Relaxed surfaces of CuSeBa2MgO2F (P4/nmm)

Miller indices refer to the conventional cell with roughly a = 4.1 Å, c = 16.0 Å. A slab's termination, or an adsorbate's site, needn't be the most stable one. Unless it was free, the lattice is the bulk crystal's, which may come from another functional.

A (001) slab (4 Ba, 2 Cu, 2 F, 2 Mg, 4 O and 2 Se atoms), relaxed in r2SCAN+rVV10:
16
Lattice="4.0898 0 0 0 4.0898 0 0 0 29.6232" pbc="T T F"
F 1.022 1.022 7.76
Ba 3.067 3.067 8.266
Mg 1.022 1.022 9.843
O 3.067 1.022 9.954
O 1.022 3.067 9.954
Ba 3.067 3.067 11.765
Se 1.022 1.022 13.375
Cu 3.067 1.022 14.812
Cu 1.022 3.067 14.812
Se 3.067 3.067 16.248
Ba 1.022 1.022 17.858
O 3.067 1.022 19.669
O 1.022 3.067 19.669
Mg 3.067 3.067 19.78
Ba 1.022 1.022 21.357
F 3.067 3.067 21.863

A (001) slab (8 Ba, 4 Cu, 4 F, 4 Mg, 8 O and 4 Se atoms), relaxed in r2SCAN+rVV10 with the first 18 atoms held:
32
Lattice="4.0898 0 0 0 4.0898 0 0 0 45.6163" pbc="T T F"
Cu 3.067 1.022 14.812
Cu 1.022 3.067 14.812
Se 3.067 3.067 16.234
Ba 1.022 1.022 17.75
O 3.067 1.022 19.509
O 1.022 3.067 19.509
Mg 3.067 3.067 19.59
Ba 1.022 1.022 21.172
F 3.067 3.067 21.723
F 1.022 1.022 23.893
Ba 3.067 3.067 24.444
Mg 1.022 1.022 26.027
O 3.067 1.022 26.107
O 1.022 3.067 26.107
Ba 3.067 3.067 27.866
Se 1.022 1.022 29.382
Cu 3.067 1.022 30.805
Cu 1.022 3.067 30.805
F 1.022 1.022 7.758
Ba 3.067 3.067 8.262
Mg 1.022 1.022 9.839
O 3.067 1.022 9.951
O 1.022 3.067 9.951
Ba 3.067 3.067 11.763
Se 1.022 1.022 13.37
Se 3.067 3.067 32.246
Ba 1.022 1.022 33.854
O 3.067 1.022 35.666
O 1.022 3.067 35.666
Mg 3.067 3.067 35.777
Ba 1.022 1.022 37.354
F 3.067 3.067 37.859
